Relaxed structures: amorphous SiO2/HfO2 with an oxide layer of 75% Yb and 25% Nd

Each slab has the added oxide between SiO2 below and HfO2 above. Learned potentials melted, quenched and relaxed it. DFT then relaxed only its middle, for up to 12 steps.

A slab (Hf24Nd2O108Si24Yb6), relaxed in r2SCAN:
164
Lattice="10.5 0 0 0 10.5 0 0 0 29" pbc="T T F"
O 4.816 9.271 5.134
O 5.303 1.534 5.26
O 7.318 10.379 5.345
O 2.946 6.941 5.357
O 1.127 8.597 5.448
O 5.71 4.229 5.561
Si 5.718 0.02 5.708
O 1.994 0.681 5.778
O 5.503 6.865 5.842
Si 4.252 7.87 5.85
O 0.053 6.23 5.924
Si 1.434 7.113 6.043
Si 5.011 2.874 6.142
O 3.381 3.003 6.108
O 7.854 5.862 6.06
O 9.991 10.393 6.051
O 0.699 2.908 6.218
O 8.59 2.023 6.335
Si 6.28 5.552 6.349
Si 1.025 9.971 6.277
Si 8.499 0.38 6.357
Si 2.096 2.129 6.534
Si 9.253 5.872 6.892
Si 9.8 2.844 7.065
O 5.594 0.103 7.331
O 3.852 8.416 7.317
O 9.397 4.352 7.431
O 5.571 2.79 7.687
O 1.685 7.072 7.663
O 1.512 9.627 7.807
O 8.112 10.235 7.8
O 6.005 5.307 7.95
O 2.183 1.842 8.138
O 9.069 6.907 8.156
Si 2.499 8.381 8.198
O 10.091 1.973 8.401
Si 6.66 10.375 8.513
Si 5.738 3.947 8.826
Si 0.994 2.033 9.234
O 6.117 9.128 9.39
O 6.705 1.02 9.655
O 7.068 3.591 9.725
O 4.454 4.281 9.742
O 2.986 8.119 9.697
O 1.213 3.554 9.831
Si 9.356 7.153 9.788
O 0.109 8.103 10.063
O 5.758 6.674 10.309
O 0.966 1.015 10.437
Yb 3.809 6.15 10.482
Si 6.499 8.049 10.521
O 8.099 7.962 10.508
Si 7.071 2.234 10.595
O 9.473 5.824 10.729
Nd 1.564 9.444 10.968
O 8.498 1.961 11.349
Si 1.637 3.723 11.365
O 5.849 2.542 11.706
O 2.128 5.223 11.729
O 2.863 2.744 11.755
O 5.956 8.411 12.122
O 4.206 0.555 12.164
Si 4.267 2.126 12.315
O 0.214 3.553 12.257
O 2.947 7.941 12.507
Si 9.399 2.582 12.55
Yb 9.264 5.63 12.732
O 4.748 5.892 12.768
O 1.678 10.247 13.092
O 8.366 3.702 13.184
Yb 6.124 4.215 13.242
O 7.227 6.269 13.186
Si 5.835 7.114 13.151
Yb 2.519 6.26 13.546
Yb 3.987 9.506 13.504
O 9.98 1.449 13.57
O 4.493 2.902 13.733
Si 0.663 0.388 14.1
O 0.347 6.226 14.296
O 5.224 7.803 14.519
O 10.343 9.763 14.914
O 5.17 0.479 15.005
O 1.544 1.223 15.184
O 6.025 4.614 15.371
O 3.171 9.409 15.527
O 8.534 5.403 15.622
O 3.227 6.03 15.575
O 8.005 10.2 15.938
Hf 3.51 1.222 15.963
O 7.89 2.784 15.963
Hf 6.641 1.148 16.144
O 2.623 3.194 16.127
Hf 10.112 6.395 16.122
Si 7.411 4.345 16.192
Hf 4.095 7.824 16.325
Si 9.504 9.741 16.3
Nd 0.447 2.688 16.519
Hf 4.181 4.433 16.559
O 5.023 2.454 16.684
O 9.686 8.187 16.778
O 10.147 0.364 17.381
O 0.078 4.949 17.424
O 5.06 9.233 17.461
O 4.89 6.271 17.568
O 7.167 4.597 17.755
O 3.182 0.769 17.881
O 6.777 0.698 18.073
O 2.742 7.856 18.079
O 3.405 4.36 18.385
O 7.423 7.703 18.649
O 0.987 2.593 18.838
Hf 6.311 9.258 18.974
Hf 3.343 9.559 19.038
O 9.053 2.645 19.224
Hf 6.868 5.945 19.189
Hf 3.511 6.257 19.254
Hf 10.322 0.907 19.358
Yb 3.541 2.422 19.372
Hf 10.411 4.362 19.359
Hf 7.158 1.942 19.562
O 5.517 2.859 19.56
O 4.744 8.096 19.692
O 1.573 10.386 19.85
O 4.96 0.099 19.913
O 8.512 0.114 19.901
O 8.659 5.239 19.889
O 1.583 5.319 19.912
O 5.146 5.411 20.009
O 3.35 1.359 21.508
O 6.846 1.356 21.51
O 10.351 1.355 21.514
O 3.352 6.609 21.516
O 6.848 6.606 21.519
O 10.347 6.605 21.519
O 3.345 4.083 21.711
O 6.846 4.081 21.71
O 10.351 4.078 21.71
O 3.346 9.334 21.714
O 6.849 9.328 21.709
O 10.347 9.33 21.705
Hf 1.598 5.194 22.003
Hf 5.096 5.196 22.004
Hf 8.6 5.195 22.001
Hf 1.596 10.446 21.995
Hf 5.099 10.443 21.996
Hf 8.597 10.444 21.995
Hf 3.347 2.606 23.096
Hf 6.846 2.608 23.094
Hf 10.348 2.609 23.097
Hf 3.347 7.859 23.1
Hf 6.849 7.857 23.101
Hf 10.348 7.861 23.098
O 1.605 1.313 23.469
O 5.099 1.313 23.468
O 8.591 1.316 23.466
O 1.596 3.753 23.529
O 5.093 3.753 23.524
O 8.599 3.755 23.521
O 1.604 6.566 23.472
O 5.098 6.563 23.478
O 8.6 6.565 23.474
O 1.593 9.006 23.523
O 5.099 9.003 23.522
O 8.598 9.007 23.522

A slab (Hf24Nd2O108Si24Yb6), relaxed in r2SCAN:
164
Lattice="10.5 0 0 0 10.5 0 0 0 29" pbc="T T F"
O 3.835 1.949 5.2
O 5.42 7.312 5.199
O 4.566 9.791 5.283
O 4.214 4.76 5.447
O 7.179 9.641 5.361
O 2.009 0.063 5.634
O 2.869 7.014 5.738
O 0.617 8.298 5.691
O 9.753 10.49 5.692
Si 3.579 0.453 5.843
O 0.619 5.64 5.827
Si 5.799 8.831 5.765
Si 4.319 6.324 5.943
O 7.817 1.751 6.05
Si 3.627 3.347 6.046
Si 8.202 0.136 6.173
O 2.006 3.444 6.224
Si 0.658 9.84 6.189
O 9.778 3.491 6.334
Si 1.352 7.005 6.287
Si 0.667 4.243 6.657
Si 8.435 2.931 7.034
O 3.978 0.544 7.421
O 4.425 3.103 7.442
O 5.976 8.555 7.358
O 4.625 6.351 7.545
O 7.401 4.099 7.557
O 0.725 9.852 7.798
O 8.092 10.269 7.767
O 1.272 7.04 7.92
Si 4.677 1.736 8.28
O 0.771 4.534 8.255
O 8.822 2.155 8.401
Si 5.634 7.336 8.371
O 6.238 1.427 8.604
Si 7.788 0.97 8.816
O 6.863 6.361 8.821
Si 7.101 4.8 9.049
O 2.829 9.479 9.038
Si 1.469 5.794 9.057
Si 1.276 9.914 9.273
O 1.153 0.979 9.696
O 3.925 1.954 9.674
O 2.943 5.5 9.747
O 4.788 7.731 9.653
O 5.676 4.514 9.857
O 8.518 4.575 9.877
Si 3.911 9.02 10.097
O 0.511 8.974 10.294
O 5.131 10.056 10.291
O 7.626 0.519 10.415
O 0.395 5.908 10.371
O 0.499 3.332 10.607
Si 9.921 4.544 10.722
Si 4.332 5.112 10.722
Si 1.089 1.871 11.018
Si 6.26 0.135 11.309
Si 4.028 2.189 11.262
O 3.112 8.688 11.443
O 3.986 3.769 11.583
O 2.534 1.751 11.789
O 5.383 1.46 11.864
O 4.569 6.218 11.867
Yb 0.877 7.94 11.995
O 0.017 1.319 12.078
O 9.459 4.496 12.271
O 6.549 9.476 12.441
Yb 4.555 8.122 12.911
O 9.814 9.39 12.977
O 9.828 6.925 13.067
Si 10.089 0.424 13.32
Si 9.323 5.471 13.556
O 2.348 7.657 13.665
Yb 8.097 8.221 13.852
O 8.845 1.329 13.953
O 7.786 5.871 13.97
O 3.844 9.759 14.112
O 0.794 0.444 14.454
O 10.294 4.85 14.743
O 5.981 7.794 14.765
Nd 2.845 5.653 14.924
Hf 2.115 9.299 15.018
O 2.601 3.372 15.113
Si 7.864 0.906 15.217
O 6.244 1.102 15.192
Nd 0.513 2.623 15.436
O 8.206 9.8 15.387
O 4.972 4.898 15.49
Hf 6.636 6.007 15.748
O 0.716 7.934 15.725
Yb 5.146 9.701 15.789
Yb 4.479 2.613 15.975
O 8.523 7.378 16.142
O 3.366 8.211 16.23
O 8.002 4.656 16.327
O 3.493 0.683 16.447
O 8.488 1.641 16.517
Yb 9.959 5.868 16.756
O 1.706 5.662 16.939
Hf 9.692 8.914 16.936
O 1.15 9.905 17.109
O 0.948 2.478 17.652
Hf 2.041 7.874 17.712
O 6.147 2.656 17.794
O 6.318 5.902 17.804
O 5.919 10.045 17.792
O 3.522 2.996 17.873
Hf 2.276 0.815 18.185
Hf 7.505 0.846 18.236
Hf 7.625 4.112 18.212
O 0.057 7.563 18.151
O 8.828 9.962 18.33
O 9.562 4.543 18.418
Hf 2.501 4.615 18.524
O 3.348 6.55 18.674
O 3.036 9.294 18.814
O 8.479 2.373 19.132
O 3.803 1.063 19.529
Hf 4.941 2.703 19.492
Hf 10.409 2.784 19.453
Hf 5.202 6.15 19.479
Hf 4.898 9.788 19.514
O 1.075 1.164 19.843
O 3.996 4.468 19.832
O 6.293 0.948 19.945
O 1.212 4.29 19.925
O 6.48 4.446 19.919
O 5.832 8 19.895
O 5.094 2.742 21.599
O 10.349 2.726 21.6
O 5.097 6.232 21.599
O 10.352 6.229 21.601
O 5.096 9.73 21.591
O 10.346 9.735 21.594
O 2.373 2.736 21.798
O 7.622 2.736 21.793
O 2.376 6.233 21.794
O 7.628 6.23 21.788
O 2.373 9.735 21.787
O 7.62 9.731 21.798
Hf 1.258 0.984 22.08
Hf 6.51 0.984 22.08
Hf 1.26 4.484 22.086
Hf 6.506 4.484 22.083
Hf 1.26 7.984 22.078
Hf 6.509 7.979 22.08
Hf 3.844 2.735 23.184
Hf 9.094 2.731 23.182
Hf 3.845 6.234 23.184
Hf 9.093 6.23 23.181
Hf 3.844 9.733 23.175
Hf 9.096 9.731 23.179
O 5.136 0.985 23.547
O 10.387 7.986 23.548
O 2.696 0.982 23.606
O 7.947 0.984 23.607
O 10.387 0.979 23.554
O 2.696 4.487 23.615
O 5.138 4.487 23.558
O 7.946 4.484 23.61
O 10.387 4.479 23.556
O 2.697 7.988 23.605
O 5.137 7.984 23.551
O 7.947 7.977 23.607

A slab (Hf24Nd2O108Si24Yb6), relaxed in r2SCAN:
164
Lattice="10.5 0 0 0 10.5 0 0 0 29" pbc="T T F"
O 3.696 0.195 5.164
O 1.957 2.213 5.201
O 0.95 10.071 5.25
O 6.264 9.827 5.364
O 7.103 7.134 5.537
O 8.821 9.131 5.547
Si 2.177 0.62 5.624
O 6.562 4.452 5.632
O 9.173 5.46 5.628
O 1.336 4.87 5.718
O 0.394 7.495 5.879
Si 5.102 0.3 6.02
O 3.919 3.954 5.976
Si 7.304 8.705 5.992
Si 10.387 9.056 6.035
O 5.554 1.892 6.14
Si 2.313 3.588 6.068
Si 7.601 5.665 6.074
Si 0.138 5.901 6.228
Si 5.445 3.518 6.434
O 2.238 0.575 7.232
O 4.855 10.169 7.504
O 2.057 3.175 7.615
O 6.982 8.707 7.605
O 10.259 9.547 7.577
O 7.612 5.646 7.696
O 0.058 5.784 7.843
O 5.776 3.847 8.024
Si 1.889 1.726 8.3
O 4.657 7.613 8.409
Si 5.565 8.991 8.37
O 0.335 1.472 8.696
Si 6.919 4.729 8.828
O 2.071 7.177 8.873
Si 10.296 10.442 8.906
O 8.689 0.223 9.167
Si 0.846 6.127 9.191
O 8.139 3.739 9.447
Si 3.566 7.149 9.52
O 2.689 1.452 9.696
O 6.119 9.685 9.746
O 1.354 4.729 9.865
O 3.753 5.622 9.966
Si 7.706 9.868 10.142
O 6.348 5.429 10.167
O 0.323 9.594 10.184
O 10.433 6.853 10.297
O 8.419 8.423 10.318
O 3.776 8.044 10.849
Si 2.67 4.849 10.873
Si 9.942 8.256 10.881
Si 8.188 3.725 11.061
O 3.378 3.437 11.18
Si 2.826 1.923 11.256
O 7.736 0.225 11.515
O 6.67 3.372 11.697
O 8.186 5.209 11.83
O 9.276 2.874 11.949
Si 6.448 5.158 11.942
O 3.869 1.098 12.174
O 1.435 1.985 12.155
O 2.032 5.444 12.213
O 5.195 6.201 12.239
Si 4.635 7.728 12.222
Nd 9.977 0.416 12.359
O 5.852 8.721 12.403
O 10.104 8.653 12.395
Yb 5.818 0.239 12.462
Yb 0.604 4.049 12.984
O 3.543 8.047 13.429
O 6.501 4.837 13.718
Yb 7.823 3.197 13.819
O 6.96 1.235 13.972
O 10.241 0.425 14.498
Nd 3.009 1.836 14.46
O 2.037 3.863 14.463
O 9.59 4.377 14.542
O 4.759 10.219 14.595
Si 3.618 9.037 14.718
O 2.223 9.96 14.851
Si 0.801 0.036 15.631
Yb 2.511 5.615 15.643
Hf 6.281 0.686 15.751
Yb 6.413 5.135 15.841
O 0.514 6.196 15.814
O 7.483 3.077 15.912
Si 9.667 5.328 15.902
O 3.83 7.992 15.937
O 4.602 1.964 16.046
O 4.368 4.743 16.085
O 8.285 6.169 16.13
O 1.323 1.483 16.202
O 7.175 9.542 16.153
O 0.385 9.437 16.717
O 9.756 4.321 17.282
O 2.298 4.247 17.405
Hf 4.211 3.323 17.5
O 6.013 6.628 17.616
Yb 7.724 8.074 17.563
O 6.587 1.35 17.719
O 6.154 4.011 17.843
O 2.522 6.741 17.805
O 9.64 1.716 17.87
Hf 7.944 2.901 17.884
Hf 4.336 7.863 17.95
Hf 0.915 2.803 17.95
O 9.726 7.242 18.105
Hf 1.003 8.155 18.141
O 2.771 1.97 18.201
O 2.936 9.293 18.308
O 5.688 9.175 18.44
O 8.168 9.654 19.029
O 8.046 4.346 19.33
O 4.232 4.35 19.344
Hf 2.492 5.388 19.347
Hf 6.167 5.456 19.334
Hf 9.606 5.645 19.333
Hf 6.362 0.256 19.369
Hf 2.613 0.412 19.401
Hf 9.639 0.377 19.406
O 0.761 4.304 19.431
O 0.729 9.636 19.451
O 4.5 1.078 19.843
O 0.896 1.639 19.795
O 7.788 6.769 19.809
O 4.403 6.855 19.774
O 7.933 1.629 19.869
O 0.981 6.835 19.871
O 2.656 0.365 21.474
O 6.16 0.365 21.474
O 9.659 0.365 21.475
O 2.663 5.616 21.474
O 6.165 5.615 21.471
O 9.661 5.614 21.473
O 2.664 2.893 21.674
O 6.166 2.894 21.671
O 9.664 2.893 21.672
O 2.663 8.144 21.668
O 6.162 8.143 21.666
O 9.663 8.143 21.669
Hf 0.912 1.781 21.96
Hf 4.416 1.783 21.959
Hf 7.913 1.78 21.96
Hf 0.913 7.032 21.956
Hf 4.412 7.031 21.954
Hf 7.913 7.031 21.953
Hf 2.664 4.367 23.061
Hf 6.166 4.37 23.058
Hf 9.663 4.367 23.06
Hf 2.662 9.618 23.059
Hf 6.161 9.616 23.058
Hf 9.661 9.617 23.059
O 0.91 0.413 23.433
O 4.41 0.414 23.43
O 7.911 0.414 23.435
O 0.914 5.662 23.429
O 4.416 5.663 23.428
O 7.913 5.666 23.431
O 0.913 3.221 23.488
O 4.417 3.223 23.485
O 7.914 3.224 23.485
O 0.912 8.472 23.481
O 4.413 8.471 23.482
O 7.91 8.473 23.478

A slab (Hf24Nd2O108Si24Yb6), relaxed in r2SCAN:
164
Lattice="10.5 0 0 0 10.5 0 0 0 29" pbc="T T F"
O 8.274 3.358 5.103
O 6.327 1.685 5.184
O 5.627 4.313 5.418
O 10.084 5.055 5.512
O 4.597 10.316 5.544
O 1.891 0.118 5.643
Si 6.782 3.162 5.675
O 0.167 2.249 5.817
O 9.786 10.264 5.944
Si 9.652 3.538 5.959
O 1.067 7.062 5.965
O 9.02 7.674 5.984
O 7.184 9.766 6.046
Si 5.993 0.391 6.112
O 3.271 8.268 6.184
Si 0.534 0.724 6.346
O 3.303 5.57 6.259
Si 10.114 6.482 6.322
Si 3.222 9.884 6.264
Si 8.67 9.215 6.475
Si 4.653 4.762 6.684
Si 2.508 6.942 6.676
O 6.888 3.154 7.303
O 4.352 3.371 7.52
O 9.363 3.619 7.542
O 5.704 0.952 7.636
O 5.41 5.811 7.65
O 3.261 10.345 7.816
O 9.987 6.098 7.914
O 0.81 0.624 7.976
Si 5.638 2.513 8.109
O 8.748 9.251 8.096
O 2.224 7.022 8.269
Si 9.175 4.836 8.581
O 6.569 7.898 8.594
O 7.698 5.417 8.845
Si 6.348 6.304 8.85
Si 2.168 0.381 8.866
Si 7.856 8.677 9.332
Si 2.576 8.034 9.597
O 1.686 9.455 9.636
O 5.616 2.784 9.683
O 2.926 1.292 9.93
O 9.793 4.447 9.996
O 4.015 8.635 10.002
O 5.513 6.034 10.195
O 8.538 7.528 10.323
O 7.588 9.918 10.37
O 0.754 2.398 10.724
O 2.216 7.074 10.908
Si 4.898 2.933 11.129
Si 2.256 2.118 11.215
O 3.33 3.36 11.22
Si 10.211 3.544 11.25
Yb 4.075 10.076 11.564
Si 5.702 5.776 11.75
O 5.238 1.607 11.949
O 5.758 4.12 11.929
Si 8.468 7.209 11.933
O 8.962 2.966 12.033
Si 7.287 9.782 11.996
O 5.81 9.232 12.14
O 0.7 4.364 12.244
O 7.135 6.294 12.275
O 2.353 1.105 12.447
Si 2.919 7.059 12.367
O 4.364 6.259 12.524
O 9.769 6.499 12.54
O 8.293 8.646 12.641
O 7.57 0.529 13
Yb 7.165 2.608 12.956
O 3.197 8.558 12.976
Si 0.425 5.608 13.252
O 1.873 6.356 13.393
Nd 0.876 0.927 14.418
O 7.234 3.755 14.64
O 0.078 5.035 14.698
O 5.234 9.796 14.941
O 9.627 10.07 14.896
Hf 3.621 8.848 15.016
Yb 7.269 10.239 15.102
O 2.299 10.188 15.407
Nd 5.541 4.907 15.81
O 0.474 2.597 15.928
Yb 8.986 4.196 15.947
O 4.031 7.155 15.995
O 3.674 3.454 16.106
Yb 1.69 4.399 16.226
O 0.187 7.871 16.2
Si 9.681 9.124 16.226
O 7.377 1.387 16.278
O 8.07 8.673 16.349
O 7.652 5.819 16.357
O 10.262 5.201 17.456
O 10 10.152 17.491
O 2.331 5.909 17.728
O 5.78 3.462 17.757
Hf 7.377 7.187 17.768
Hf 3.866 2.366 17.906
O 8.976 3.038 17.909
O 5.561 6.001 17.854
O 5.71 8.51 17.882
O 2.038 3.359 18.048
O 2.26 8.452 17.96
Yb 0.445 1.836 18.143
Hf 7.198 1.97 18.131
Hf 0.604 7.122 18.053
Hf 3.96 7.287 18.139
O 2.555 0.867 18.256
O 9.209 7.728 18.421
O 5.31 0.977 18.488
O 7.718 0.347 19.17
O 7.632 5.679 19.249
Hf 9.38 4.556 19.354
Hf 5.805 4.696 19.448
Hf 9.296 9.553 19.411
Hf 2.073 9.816 19.441
Hf 5.879 9.76 19.427
Hf 2.216 4.737 19.52
O 0.354 0.404 19.718
O 0.519 5.803 19.737
O 3.943 5.903 19.71
O 4.001 3.291 19.757
O 4 8.803 19.828
O 0.39 3.234 19.913
O 7.329 3.226 19.912
O 0.581 8.418 19.869
O 7.401 8.485 19.922
O 2.218 4.423 21.539
O 5.72 4.427 21.54
O 9.211 4.427 21.541
O 2.218 9.672 21.534
O 5.719 9.675 21.536
O 9.21 9.676 21.535
O 2.221 1.896 21.73
O 5.723 1.899 21.735
O 9.221 1.9 21.733
O 2.221 7.146 21.732
O 5.721 7.148 21.736
O 9.22 7.149 21.733
Hf 0.471 3.012 22.021
Hf 3.971 3.012 22.021
Hf 7.471 3.017 22.024
Hf 0.471 8.26 22.017
Hf 3.972 8.261 22.018
Hf 7.47 8.265 22.021
Hf 2.221 0.424 23.117
Hf 5.722 0.426 23.121
Hf 9.22 0.427 23.119
Hf 2.221 5.675 23.122
Hf 5.722 5.676 23.125
Hf 9.219 5.677 23.124
O 0.472 1.572 23.546
O 3.97 1.571 23.547
O 7.472 1.573 23.547
O 0.469 4.381 23.492
O 3.971 4.381 23.494
O 7.468 4.383 23.503
O 0.471 6.823 23.547
O 3.97 6.823 23.549
O 7.472 6.825 23.55
O 0.468 9.631 23.487
O 3.97 9.63 23.489
O 7.469 9.632 23.497

A slab (Hf24Nd2O108Si24Yb6), relaxed in r2SCAN:
164
Lattice="10.5 0 0 0 10.5 0 0 0 29" pbc="T T F"
O 10.432 10.447 5.083
O 2.629 0.649 5.184
O 0.204 5.222 5.181
O 7.85 9.579 5.206
O 2.8 4.302 5.301
O 0.784 2.546 5.361
O 5.471 4.987 5.412
O 8.093 5.905 5.372
O 9.876 7.841 5.534
O 6.049 7.687 5.565
O 5.212 10.276 5.58
Si 1.084 0.961 5.665
Si 1.238 4.073 5.762
Si 9.383 9.387 5.776
O 4.524 2.376 5.896
Si 6.55 6.152 5.879
Si 9.622 6.257 5.881
Si 4.257 4.004 5.996
Si 6.425 9.243 5.964
Si 4.026 0.804 6.052
O 1.032 0.646 7.252
O 1.184 4.244 7.374
O 9.28 9.691 7.381
O 6.723 6.075 7.473
O 9.85 6.064 7.5
O 3.598 0.367 7.586
O 4.113 4.438 7.553
O 6.734 9.429 7.566
Si 8.024 10.09 8.33
Si 2.177 0.593 8.374
O 7.815 1.216 8.42
Si 0.467 5.274 8.394
O 5.628 2.714 8.699
Si 6.284 6.639 8.937
Si 4.778 4.065 8.969
O 5.267 7.952 9.119
O 2.338 1.944 9.216
O 10.09 4.2 9.336
O 1.802 9.812 9.271
Si 6.596 1.631 9.413
O 1.481 5.925 9.457
O 5.779 0.247 9.627
O 5.58 5.328 9.602
O 8.38 9.627 9.822
O 7.558 6.982 9.873
Si 5.284 9.293 10.091
O 3.704 3.929 10.18
O 10.129 1.528 10.363
Si 10.269 3.117 10.546
Si 2.64 2.758 10.566
Si 2.345 9.302 10.697
O 7.01 2.311 10.819
O 2.413 7.719 10.799
O 3.901 9.69 10.813
Si 1.611 6.353 11.037
O 1.295 3.432 11.134
O 6.206 8.803 11.347
Si 7.295 7.532 11.383
Yb 9.619 10.269 11.425
O 3.421 1.873 11.631
O 9.205 3.47 11.735
O 0.264 6.459 11.864
O 1.387 9.863 11.855
Si 7.958 2.512 12.133
O 2.668 5.691 12.202
O 6.522 6.419 12.235
O 8.49 8.221 12.196
O 8.267 1.004 12.705
Yb 5.04 5.105 12.699
O 7.142 3.562 13.123
Si 3.841 1.937 13.205
O 5.245 1.237 13.376
Yb 9.856 7.314 13.543
Nd 6.134 9.774 13.566
O 3.899 3.496 13.705
O 10.066 9.601 13.701
Si 2.38 6.107 13.802
O 2.57 1.277 13.973
Yb 1.942 9.743 13.959
O 1.601 7.49 14.19
O 3.944 6.269 14.261
O 4.033 9.149 14.279
O 9.943 2.245 14.465
Si 7.449 4.401 14.51
O 8.44 5.691 14.543
O 1.742 4.984 14.76
O 5.952 4.956 14.813
Hf 9.365 0.533 14.964
O 7.409 0.101 15.332
Nd 1.371 2.739 15.293
O 6.56 7.852 15.31
O 0.857 0.104 15.667
O 7.749 3.374 15.732
Yb 4.091 4.486 15.718
O 9.942 7.45 15.724
Yb 4.517 7.882 15.854
Hf 8.058 7.053 16.266
O 3.497 2.579 16.501
Hf 1.179 7.141 16.783
O 3.004 5.951 16.918
O 2.69 8.771 16.951
O 9.05 1.018 17.165
Hf 7.068 0.09 17.281
O 5.279 9.686 17.39
Hf 7.045 3.667 17.503
O 8.107 8.736 17.453
Hf 1.418 10.355 17.54
O 1.1 1.966 17.556
O 7.852 5.572 17.616
O 5.171 4.376 17.69
O 6.05 1.862 17.846
O 0.161 5.849 17.78
O 0.322 8.625 17.904
O 4.994 7.245 18.129
Hf 4.047 2.23 18.282
O 3.126 0.363 18.689
Hf 10.094 2.051 18.781
Hf 3.873 5.702 18.822
Hf 4.055 8.876 18.763
O 8.456 3.393 18.886
Hf 9.419 5.286 19.135
Hf 9.211 9.044 19.106
O 0.259 0.157 19.233
O 2.599 7.289 19.16
O 7.766 0.064 19.296
O 3.222 3.745 19.256
O 0.354 3.802 19.546
O 8.541 7.245 19.715
O 5.351 9.153 20.464
O 5.366 5.892 20.619
O 0.171 5.872 20.721
O 0.243 8.824 20.796
O 2.774 9.019 20.829
O 0.308 1.832 20.876
O 5.586 2.054 20.886
O 2.852 5.557 20.888
O 2.791 1.901 20.974
Hf 6.778 0.214 21.122
Hf 1.951 3.765 21.116
Hf 1.745 7.22 21.134
Hf 1.663 0.216 21.198
O 8.046 5.258 21.178
Hf 6.987 7.084 21.305
O 8.022 9.11 21.349
O 8.097 1.626 21.774
Hf 4.261 8.992 22.243
Hf 6.899 3.563 22.264
Hf 9.625 5.443 22.362
Hf 4.381 5.693 22.397
Hf 9.683 8.785 22.4
Hf 4.313 1.806 22.496
Hf 9.858 2.106 22.495
O 0.622 3.769 22.641
O 3.537 3.77 22.566
O 5.556 0.029 22.692
O 0.431 7.196 22.704
O 3.118 7.31 22.733
O 5.61 7.522 22.679
O 0.03 0.18 22.848
O 3.007 0.153 22.805
O 8.491 7.136 22.823
O 8.709 3.715 23.204
O 6.069 5.049 23.183
O 5.839 2.496 23.503

A slab (Hf24Nd2O108Si24Yb6), relaxed in r2SCAN:
164
Lattice="10.5 0 0 0 10.5 0 0 0 29" pbc="T T F"
O 8.019 7.15 5.1
O 6.321 9.27 5.205
O 5.318 6.712 5.351
O 4.869 4.063 5.492
O 8.17 0.663 5.555
O 5.598 1.404 5.727
O 0.346 6.641 5.747
Si 6.573 7.713 5.678
O 3.066 2.214 5.905
Si 6.651 0.181 5.992
O 2.818 5.676 5.998
O 0.367 1.914 6.143
Si 4.449 5.534 6.092
Si 9.285 6.987 6.138
Si 4.62 2.615 6.225
O 8.524 3.012 6.324
Si 9.27 1.555 6.42
O 1.88 10.378 6.47
Si 1.857 1.486 6.702
Si 1.638 6.504 6.749
O 9.398 8.479 6.791
O 8.886 5.684 7.021
O 2.342 7.92 7.069
O 6.735 7.722 7.298
Si 8.494 4.187 7.437
O 6.513 10.289 7.59
O 9.37 0.597 7.743
O 4.791 5.529 7.688
Si 1.972 9.331 7.704
O 4.869 2.918 7.826
Si 9.541 9.507 8.047
O 7.057 4.287 8.137
O 1.124 5.967 8.215
O 2.27 1.735 8.29
Si 6.81 8.898 8.408
O 9.59 3.572 8.465
Si 5.484 4.293 8.482
O 0.569 9.319 8.54
O 3.149 9.835 8.696
O 8.328 9.042 8.986
O 5.879 8.748 9.746
Si 1.903 1.392 9.809
Si 1.108 6.202 9.805
Si 10.122 3.51 9.999
O 10.373 7.255 10.032
O 5.391 4.45 10.079
O 0.573 2.17 10.213
O 2.454 6.886 10.338
O 0.595 4.749 10.395
Nd 3.547 8.844 10.592
O 2.656 0.627 10.921
O 8.84 3.291 10.946
Si 10.089 8.023 11.406
O 8.842 8.983 11.494
Si 5.62 5.009 11.595
O 5.82 6.593 11.775
Yb 6.845 8.547 11.848
O 0.94 8.854 11.964
Si 8.089 3.125 12.387
O 6.965 4.37 12.395
O 4.304 4.459 12.402
O 7.194 1.761 12.492
O 9.923 6.797 12.482
O 5.827 10.048 13.017
O 4.665 1.946 13.212
Si 6.04 1.101 13.448
O 9.202 3.04 13.539
O 7.681 7.781 13.644
Si 1.063 9.012 13.578
Si 4.176 3.429 13.667
Si 9.169 7.195 13.859
O 2.357 8.14 14.031
O 2.645 3.289 14.241
O 1.14 10.487 14.193
Yb 0.546 2.328 14.29
O 4.906 7.551 14.424
O 10.239 8.381 14.432
O 8.77 5.77 14.513
Yb 6.491 6.025 14.559
O 5.194 4.056 14.787
O 6.354 1.171 15.078
Si 3.457 7.59 15.097
O 0.416 3.998 15.628
O 3.022 6.253 15.88
Nd 5.79 9.394 15.946
O 0.179 1.392 16.091
O 6.974 7.476 16.143
Yb 2.429 4.262 16.232
Hf 9.264 4.901 16.253
Yb 0.532 9.833 16.327
O 7.131 4.884 16.358
O 3.62 8.586 16.404
Yb 6.183 2.961 16.508
O 10.095 6.644 16.577
O 4.131 3.091 17.075
O 8.755 2.98 17.545
O 9.423 10.363 17.692
O 4.899 0.508 17.797
O 1.747 0.358 17.908
O 1.604 2.925 17.941
Hf 6.917 6.707 17.917
O 1.364 8.235 17.881
O 1.761 5.572 18.006
O 4.961 5.91 17.982
Hf 3.198 7.047 18.034
Hf 10.334 1.806 18.051
O 8.737 5.484 18.25
Hf 3.298 1.739 18.302
O 5.865 8.449 18.279
Hf 10.261 7.014 18.53
O 8.4 7.935 18.686
O 6.459 3.294 18.865
Hf 8.317 4.007 19.448
O 3.425 8.533 19.405
Hf 5.136 9.847 19.431
Hf 4.998 4.559 19.535
Hf 1.67 9.586 19.512
Hf 8.809 9.717 19.507
O 10.231 3.259 19.615
Hf 1.563 4.309 19.575
O 3.438 3.221 19.7
O 6.979 0.142 19.923
O 10.409 0.6 19.92
O 10.471 8.551 19.916
O 3.381 0.51 19.989
O 6.823 5.614 19.96
O 0.131 5.778 20.045
O 3.326 5.808 19.974
O 1.657 4.559 21.618
O 5.153 4.56 21.621
O 8.662 4.562 21.621
O 1.653 9.81 21.613
O 5.163 9.811 21.614
O 8.657 9.812 21.613
O 1.661 1.838 21.802
O 5.156 1.839 21.807
O 8.659 1.838 21.807
O 1.659 7.084 21.811
O 5.158 7.086 21.809
O 8.656 7.087 21.809
Hf 3.408 0.721 22.092
Hf 6.907 0.721 22.095
Hf 10.409 0.719 22.094
Hf 3.407 5.967 22.104
Hf 6.906 5.97 22.101
Hf 10.407 5.968 22.104
Hf 1.66 3.303 23.2
Hf 5.157 3.303 23.202
Hf 8.661 3.303 23.2
Hf 1.657 8.554 23.198
Hf 5.159 8.555 23.198
Hf 8.657 8.558 23.198
O 3.407 2.151 23.627
O 6.907 2.157 23.623
O 10.411 2.154 23.62
O 3.403 4.594 23.577
O 6.908 4.597 23.572
O 10.412 4.596 23.578
O 3.41 7.404 23.63
O 6.906 7.407 23.627
O 10.406 7.406 23.626
O 3.405 9.844 23.56
O 6.91 9.85 23.57
O 10.407 9.848 23.569
